Relaxed structures from a DFT study of a free-standing (100) film of 6 cation layers cut from antipolar orthorhombic (Pbca) ZrO2; indexed on a 10.1 × 5.3 × 5.1 Å cell, with 2 × (O added as a peroxide) on each face per 27 Å² cell

They can include metastable forms, forms that only their symmetry keeps from distorting, and reference structures, such as a clean host or a free molecule. Many lattices were held, and may come from another functional. Learned potentials proposed many of the starting structures, and made any amorphous part.

A film (28 O and 12 Zr atoms), relaxed in r2SCAN+rVV10:
40
Lattice="5.0853 0 0 0 5.2627 0 0 0 29.5" pbc="T T F"
O 1.938 0.885 6.989
O 2.832 1.961 7.034
O 0.449 3.487 7.374
O 4.479 4.533 7.521
Zr 3.887 2.716 8.506
Zr 1.224 5.122 8.52
O 0.063 1.36 9.455
O 2.591 1.175 9.561
O 2.552 3.87 9.657
O 0.028 3.913 10.07
Zr 3.861 0.131 10.867
Zr 1.34 2.452 10.888
O 0.636 0.69 11.848
O 3.221 1.979 11.831
O 3.149 4.572 12.568
O 0.677 3.284 12.665
Zr 3.847 2.795 13.579
Zr 1.287 5.082 13.591
O 5.073 1.256 14.544
O 2.545 1.371 14.514
O 2.572 3.887 14.955
O 0.015 4.002 14.986
Zr 3.798 0.163 15.921
Zr 1.273 2.45 15.909
O 1.883 0.653 16.835
O 4.496 1.941 16.931
O 1.925 3.321 17.651
O 4.425 4.611 17.669
Zr 3.786 2.762 18.633
Zr 1.221 5.083 18.612
O 2.532 1.282 19.43
O 0.008 1.239 19.843
O 5.056 3.806 19.939
O 2.499 3.99 20.044
Zr 3.759 0.084 20.995
Zr 1.337 2.49 20.979
O 3.164 1.899 21.981
O 2.109 0.853 22.125
O 0.62 3.513 22.511
O 4.81 4.587 22.466
